Relaxed structures from a DFT study of AlH3(NMe3) adsorbed on hydroxylated α-Al2O3(0001), with 15.3 bridging OH per nm²

They can include metastable forms and reference structures, such as a clean host or a free molecule. Learned potentials proposed many of the starting structures, and made any amorphous part.

A slab (Al50C3H33NO84), relaxed in r2SCAN+rVV10 with the first 35 atoms held:
171
Lattice="12.5758 0 0 -6.2879 10.891 0 0 0 28" pbc="T T F"
Al 0.001 0 5
Al 8.085 1.556 5
Al 3.594 3.112 5
Al -0.897 4.668 5
Al 7.187 6.224 5
Al 2.696 7.78 5
Al -1.796 9.335 5
O 11.002 0.59 5.137
O 1.299 1.069 5.137
O 3.871 1.453 5.137
O 6.511 2.146 5.137
O 9.383 2.625 5.137
O -0.621 3.009 5.137
O 2.019 3.702 5.137
O 4.892 4.181 5.137
O 7.464 4.565 5.137
O -2.472 5.258 5.137
O 0.401 5.737 5.137
O 2.972 6.121 5.137
O 5.612 6.814 5.137
O -4.091 7.293 5.137
O -1.519 7.677 5.137
O 1.121 8.369 5.137
O 3.994 8.848 5.137
O 6.565 9.233 5.137
O -3.37 9.925 5.137
O -0.498 10.404 5.137
O 2.074 10.789 5.137
Al 5.391 1.038 6.002
Al 0.899 2.594 6.002
Al 8.984 4.149 6.002
Al 4.492 5.705 6.002
Al 0.001 7.261 6.002
Al -4.49 8.817 6.002
Al 3.594 10.373 6.002
Al 2.695 0.52 6.28
Al 10.779 2.075 6.28
Al 6.289 3.631 6.283
Al 1.798 5.187 6.281
Al -2.695 6.742 6.282
Al 5.39 8.298 6.282
Al 0.9 9.854 6.28
O 4.276 0.064 7.28
O 6.787 0.557 7.278
O 9.597 0.932 7.278
O -0.219 1.622 7.276
O 2.297 2.115 7.277
O 5.104 2.486 7.282
O 7.869 3.178 7.279
O 10.382 3.672 7.277
O 0.614 4.045 7.278
O 3.378 4.732 7.281
O 5.891 5.225 7.281
O 8.7 5.602 7.28
O -1.114 6.29 7.28
O 1.4 6.782 7.278
O 4.21 7.155 7.279
O 6.972 7.844 7.282
O -3.093 8.342 7.282
O -0.281 8.714 7.28
O 2.479 9.399 7.28
O 4.992 9.894 7.276
O -4.772 10.268 7.282
Al 12.573 -0.001 8.148
Al 8.085 1.555 8.15
Al -1.792 9.335 8.142
Al 3.591 3.111 8.156
Al -0.899 4.668 8.151
Al 7.188 6.222 8.156
Al 2.699 7.776 8.152
Al 5.39 1.042 8.61
Al 0.893 2.6 8.606
Al 8.98 4.15 8.613
Al 4.492 5.7 8.615
Al 0.002 7.26 8.611
Al -4.493 8.818 8.615
Al 3.589 10.371 8.612
O 1.097 0.964 9.446
O 8.36 0.118 9.464
O 11.183 0.474 9.467
O 3.86 1.654 9.469
O 6.702 2.036 9.457
O 9.2 2.519 9.463
O -0.623 3.233 9.462
O 2.206 3.588 9.463
O 4.704 4.065 9.469
O 7.465 4.79 9.468
O -2.289 5.146 9.468
O 0.216 5.631 9.465
O 2.974 6.342 9.464
O 5.798 6.7 9.47
O 8.302 7.191 9.472
O -1.527 7.897 9.453
O 1.309 8.256 9.466
O 3.81 8.742 9.466
O 6.563 9.455 9.461
O -3.177 9.826 9.485
O -0.691 10.304 9.48
Al 2.656 0.528 10.359
Al 10.781 2.071 10.385
Al 6.293 3.629 10.399
Al 1.802 5.182 10.386
Al -2.695 6.737 10.397
Al 5.393 8.294 10.388
Al 0.911 9.848 10.4
Al 12.552 0.016 10.722
Al 8.068 1.577 10.717
Al 3.578 3.126 10.738
Al -0.919 4.687 10.721
Al 7.165 6.241 10.732
Al 2.676 7.798 10.724
Al -1.801 9.325 10.699
O 5.125 2.659 11.534
O -0.264 8.865 11.541
O 6.92 0.452 11.584
H 4.914 0.598 11.552
O 9.604 1.095 11.565
O -0.421 1.543 11.62
O 2.436 1.988 11.563
H 0.327 2.164 11.627
O 7.668 3.093 11.628
O -2.044 3.553 11.608
O 0.62 4.21 11.572
O 3.165 4.647 11.631
O 6.032 5.114 11.6
O 8.709 5.773 11.575
O -1.32 6.208 11.624
O 1.553 6.664 11.611
H -0.57 6.826 11.649
O 4.217 7.325 11.57
O 6.767 7.768 11.63
O -2.937 8.238 11.608
H 7.52 8.383 11.648
O 2.277 9.321 11.628
O 5.15 9.777 11.617
O -4.754 10.448 11.551
H 8.419 3.708 11.659
H 3.93 5.248 11.661
H 3.025 9.941 11.656
O -2.128 10.879 11.719
H -1.647 3.266 12.434
H 6.352 4.802 12.449
H 1.957 6.378 12.434
H 5.557 9.491 12.438
H 7.207 0.213 12.468
H 9.764 1.353 12.473
H 2.549 1.763 12.491
H 5.323 2.53 12.464
H 0.775 4.5 12.47
H 8.878 6.034 12.48
H 4.38 7.593 12.474
H -2.564 8.021 12.468
H -0.176 9.03 12.483
H -4.584 10.704 12.47
Al -2.178 10.866 13.708
H 2.517 0.337 13.793
H 5.14 1.219 13.859
H -1.635 9.345 13.874
H 2.507 1.459 15.948
H -4.184 9.994 15.935
N -2.289 10.883 15.92
H 4.166 2.076 15.996
H -2.823 8.862 16.006
H 6.007 0.547 16.1
H -0.579 9.691 16.095
C 3.5 1.297 16.365
C -3.197 9.821 16.363
C -0.945 10.651 16.456
H 3.448 1.347 17.46
H -3.274 9.797 17.457
H -0.953 10.649 17.553

A slab (Al50C3H33NO84), relaxed in r2SCAN+rVV10 with the first 35 atoms held:
171
Lattice="12.5758 0 0 -6.2879 10.891 0 0 0 28" pbc="T T F"
Al 0.001 0 5
Al 8.085 1.556 5
Al 3.594 3.112 5
Al -0.897 4.668 5
Al 7.187 6.224 5
Al 2.696 7.78 5
Al -1.796 9.335 5
O 11.002 0.59 5.137
O 1.299 1.069 5.137
O 3.871 1.453 5.137
O 6.511 2.146 5.137
O 9.383 2.625 5.137
O -0.621 3.009 5.137
O 2.019 3.702 5.137
O 4.892 4.181 5.137
O 7.464 4.565 5.137
O -2.472 5.258 5.137
O 0.401 5.737 5.137
O 2.972 6.121 5.137
O 5.612 6.814 5.137
O -4.091 7.293 5.137
O -1.519 7.677 5.137
O 1.121 8.369 5.137
O 3.994 8.848 5.137
O 6.565 9.233 5.137
O -3.37 9.925 5.137
O -0.498 10.404 5.137
O 2.074 10.789 5.137
Al 5.391 1.038 6.002
Al 0.899 2.594 6.002
Al 8.984 4.149 6.002
Al 4.492 5.705 6.002
Al 0.001 7.261 6.002
Al -4.49 8.817 6.002
Al 3.594 10.373 6.002
Al 2.695 0.52 6.28
Al 10.78 2.075 6.281
Al 6.289 3.631 6.281
Al 1.798 5.187 6.28
Al -2.694 6.742 6.281
Al 5.391 8.298 6.282
Al 0.9 9.854 6.28
O 4.276 0.065 7.279
O 6.787 0.557 7.279
O 9.596 0.933 7.279
O -0.218 1.621 7.279
O 2.297 2.114 7.277
O 5.104 2.486 7.281
O 7.869 3.177 7.28
O 10.381 3.671 7.278
O 0.614 4.045 7.277
O 3.378 4.732 7.278
O 5.891 5.226 7.279
O 8.7 5.602 7.28
O -1.114 6.289 7.279
O 1.399 6.783 7.278
O 4.209 7.155 7.278
O 6.972 7.845 7.28
O -3.092 8.342 7.281
O -0.282 8.714 7.279
O 2.479 9.4 7.28
O 4.991 9.894 7.276
O -4.772 10.269 7.283
Al 3.592 3.111 8.15
Al -1.792 9.336 8.141
Al 8.086 1.554 8.153
Al -0.898 4.667 8.151
Al 7.188 6.223 8.152
Al 2.699 7.777 8.152
Al 6.284 10.889 8.152
Al 5.389 1.04 8.609
Al 0.892 2.598 8.608
Al 8.98 4.148 8.612
Al 4.491 5.702 8.612
Al 0.003 7.259 8.61
Al -4.492 8.822 8.616
Al 3.589 10.372 8.614
O 8.358 0.118 9.466
O 11.184 0.475 9.47
O 1.101 0.966 9.458
O 3.863 1.655 9.469
O 6.699 2.034 9.463
O 9.198 2.519 9.466
O -0.623 3.234 9.462
O 2.206 3.589 9.459
O 4.706 4.067 9.461
O 7.464 4.789 9.466
O -2.289 5.145 9.468
O 0.215 5.631 9.465
O 2.973 6.342 9.462
O 5.798 6.699 9.467
O 8.301 7.192 9.469
O -1.524 7.895 9.452
O 1.307 8.256 9.466
O 3.809 8.742 9.465
O 6.559 9.454 9.456
O -3.171 9.825 9.485
O -0.69 10.305 9.478
Al 2.66 0.53 10.376
Al 10.782 2.073 10.387
Al 6.293 3.627 10.394
Al 1.802 5.183 10.387
Al -2.695 6.736 10.387
Al 5.393 8.295 10.385
Al 0.907 9.846 10.401
Al 12.554 0.016 10.731
Al 8.066 1.573 10.725
Al 3.576 3.13 10.72
Al -0.918 4.689 10.723
Al 7.163 6.239 10.726
Al 2.676 7.798 10.723
Al -1.796 9.325 10.697
O 5.122 2.644 11.532
O -4.751 10.444 11.529
O 6.924 0.447 11.6
H 4.894 0.609 11.576
O 9.606 1.097 11.566
O -0.424 1.543 11.624
O 2.449 1.997 11.583
H 0.335 2.15 11.647
O 7.667 3.094 11.63
O -2.044 3.557 11.61
O 0.623 4.211 11.567
O 3.171 4.647 11.625
O 6.034 5.109 11.603
O 8.708 5.774 11.57
O -1.321 6.212 11.624
O 1.552 6.663 11.605
O 4.218 7.321 11.567
O 6.767 7.764 11.627
O -2.932 8.237 11.614
H 7.524 8.373 11.638
O -0.268 8.868 11.553
O 2.28 9.321 11.626
O 5.151 9.773 11.618
H 8.422 3.705 11.654
H 3.928 5.256 11.654
H -0.571 6.832 11.652
H 3.029 9.939 11.651
O -2.138 10.871 11.728
H -1.645 3.265 12.433
H 6.386 4.806 12.443
H 1.94 6.387 12.439
H -2.543 7.945 12.443
H 5.552 9.487 12.442
H 7.233 0.165 12.464
H 9.773 1.343 12.475
H 2.741 1.831 12.488
H 5.241 2.713 12.48
H 0.791 4.475 12.471
H 8.871 6.03 12.477
H 4.382 7.586 12.471
H -0.204 9.144 12.477
H -4.517 10.456 12.47
Al -2.223 10.839 13.724
H 4.141 1.568 13.837
H -3.705 10.187 13.822
H -0.9 9.909 13.898
N -2.281 10.851 15.935
H 1.949 0.34 15.974
H 2.979 1.782 15.99
H -3.348 9.054 16.01
H 5.359 1.552 16.054
H -1.584 8.882 16.057
H -0.194 10.831 16.08
C 5.257 0.538 16.438
C 2.867 0.769 16.376
C -2.427 9.474 16.413
H 5.267 0.561 17.535
H 2.806 0.8 17.472
H -2.459 9.437 17.51

A slab (Al50C3H33NO84), relaxed in r2SCAN+rVV10 with the first 35 atoms held:
171
Lattice="12.5758 0 0 -6.2879 10.891 0 0 0 28" pbc="T T F"
Al 0.001 0 5
Al 8.085 1.556 5
Al 3.594 3.112 5
Al -0.897 4.668 5
Al 7.187 6.224 5
Al 2.696 7.78 5
Al -1.796 9.335 5
O 11.002 0.59 5.137
O 1.299 1.069 5.137
O 3.871 1.453 5.137
O 6.511 2.146 5.137
O 9.383 2.625 5.137
O -0.621 3.009 5.137
O 2.019 3.702 5.137
O 4.892 4.181 5.137
O 7.464 4.565 5.137
O -2.472 5.258 5.137
O 0.401 5.737 5.137
O 2.972 6.121 5.137
O 5.612 6.814 5.137
O -4.091 7.293 5.137
O -1.519 7.677 5.137
O 1.121 8.369 5.137
O 3.994 8.848 5.137
O 6.565 9.233 5.137
O -3.37 9.925 5.137
O -0.498 10.404 5.137
O 2.074 10.789 5.137
Al 5.391 1.038 6.002
Al 0.899 2.594 6.002
Al 8.984 4.149 6.002
Al 4.492 5.705 6.002
Al 0.001 7.261 6.002
Al -4.49 8.817 6.002
Al 3.594 10.373 6.002
Al 2.696 0.519 6.281
Al 10.781 2.074 6.281
Al 6.288 3.633 6.281
Al 1.798 5.187 6.281
Al -2.695 6.742 6.28
Al 5.391 8.298 6.282
Al 0.898 9.855 6.28
O 4.275 0.066 7.279
O 6.788 0.561 7.28
O 9.598 0.932 7.28
O -0.213 1.618 7.282
O 2.3 2.115 7.28
O 5.106 2.49 7.278
O 7.869 3.178 7.28
O 10.384 3.668 7.275
O 0.616 4.043 7.279
O 3.373 4.737 7.283
O 5.888 5.229 7.277
O 8.7 5.6 7.278
O -1.113 6.287 7.278
O 1.398 6.784 7.279
O 4.204 7.158 7.281
O 6.972 7.844 7.281
O -3.09 8.336 7.278
O -0.285 8.712 7.28
O 2.476 9.404 7.282
O 4.992 9.894 7.278
O -4.772 10.267 7.279
Al -0.896 4.664 8.146
Al 8.085 1.559 8.151
Al 3.596 3.115 8.156
Al 7.186 6.221 8.155
Al 2.693 7.782 8.152
Al -1.797 9.337 8.152
Al -6.284 10.885 8.15
Al 5.39 1.045 8.608
Al 0.904 2.587 8.612
Al 8.979 4.15 8.608
Al 4.485 5.714 8.616
Al 0 7.258 8.608
Al -4.49 8.81 8.612
Al 3.59 10.377 8.611
O 8.354 0.136 9.466
O 11.19 0.473 9.469
O 1.123 0.959 9.469
O 3.877 1.67 9.465
O 6.69 2.048 9.473
O 9.205 2.519 9.459
O -0.617 3.217 9.465
O 2.204 3.58 9.476
O 4.7 4.082 9.46
O 7.463 4.798 9.456
O -2.284 5.131 9.462
O 0.212 5.625 9.463
O 2.959 6.356 9.472
O 5.795 6.71 9.467
O 8.305 7.185 9.47
O -1.517 7.878 9.467
O 1.297 8.269 9.468
O 3.807 8.748 9.463
O 6.568 9.455 9.463
O -3.18 9.796 9.468
O -0.694 10.303 9.465
Al 2.716 0.505 10.378
Al 10.783 2.055 10.39
Al 6.288 3.667 10.396
Al 1.794 5.181 10.386
Al -2.689 6.715 10.389
Al 5.391 8.299 10.393
Al 0.889 9.885 10.378
Al -0.005 0.014 10.722
Al 8.076 1.607 10.718
Al 3.598 3.127 10.73
Al -0.921 4.643 10.711
Al 7.172 6.255 10.733
Al 2.674 7.826 10.72
Al -1.807 9.297 10.727
O 6.867 0.534 11.599
O 9.596 1.088 11.568
O -0.41 1.533 11.631
O 2.496 1.98 11.628
H 0.331 2.163 11.636
O 5.134 2.791 11.64
O 7.68 3.126 11.606
O 10.529 3.525 11.603
H 8.42 3.754 11.638
O 0.624 4.229 11.587
O 3.165 4.676 11.599
O 6.022 5.15 11.581
H 3.92 5.288 11.633
O 8.712 5.75 11.562
O -1.329 6.149 11.638
O 1.48 6.734 11.604
O 4.198 7.34 11.573
O 6.767 7.776 11.63
O -2.923 8.18 11.617
O -0.255 9.016 11.625
O 2.265 9.364 11.599
O 5.147 9.785 11.607
H 3.018 9.978 11.637
O -4.751 10.428 11.566
O -2.225 10.82 11.636
H 4.917 0.378 11.675
H -0.493 6.631 11.658
H 7.512 8.4 11.652
H 5.557 1.95 11.842
H 0.179 8.202 11.894
H 7.144 0.143 12.434
H 2.959 1.665 12.41
H -1.668 3.274 12.449
H 6.268 4.784 12.433
H 5.521 9.497 12.443
H 9.752 1.349 12.476
H 0.741 4.575 12.482
H 8.881 5.981 12.475
H 1.745 6.451 12.49
H 4.356 7.566 12.49
H -2.535 7.925 12.458
H -4.581 10.692 12.469
H 1.205 2.696 13.689
H 3.328 3.808 13.655
H 1.107 5.444 13.959
H 4 2.438 14.585
H 1.78 1.37 14.724
C 1.345 2.377 14.72
C 3.524 3.422 14.656
H 0.386 2.356 15.236
H 4.191 4.104 15.183
N 2.252 3.319 15.409
Al 1.376 5.133 15.519
H 2.52 6.023 16.194
H 0.059 4.807 16.363
H 3.007 1.863 16.75
C 2.517 2.84 16.781
H 1.575 2.761 17.322
H 3.163 3.555 17.29

The free adsorbate (AlC3H12N), relaxed in r2SCAN+rVV10:
17
AlC3H12N
Al 0.085 -0.008 -1.914
H 0.635 -1.494 -2.153
H 1.113 1.199 -2.143
H -1.456 0.266 -2.253
C -0.504 1.311 0.583
N -0.006 0.001 0.127
C 1.344 -0.238 0.672
C -0.921 -1.066 0.574
H 0.169 2.09 0.229
H -1.495 1.48 0.163
H -0.557 1.34 1.677
H 2.011 0.548 0.323
H 1.318 -0.241 1.767
H 1.708 -1.198 0.311
H -0.988 -1.077 1.667
H -1.907 -0.889 0.148
H -0.549 -2.025 0.219
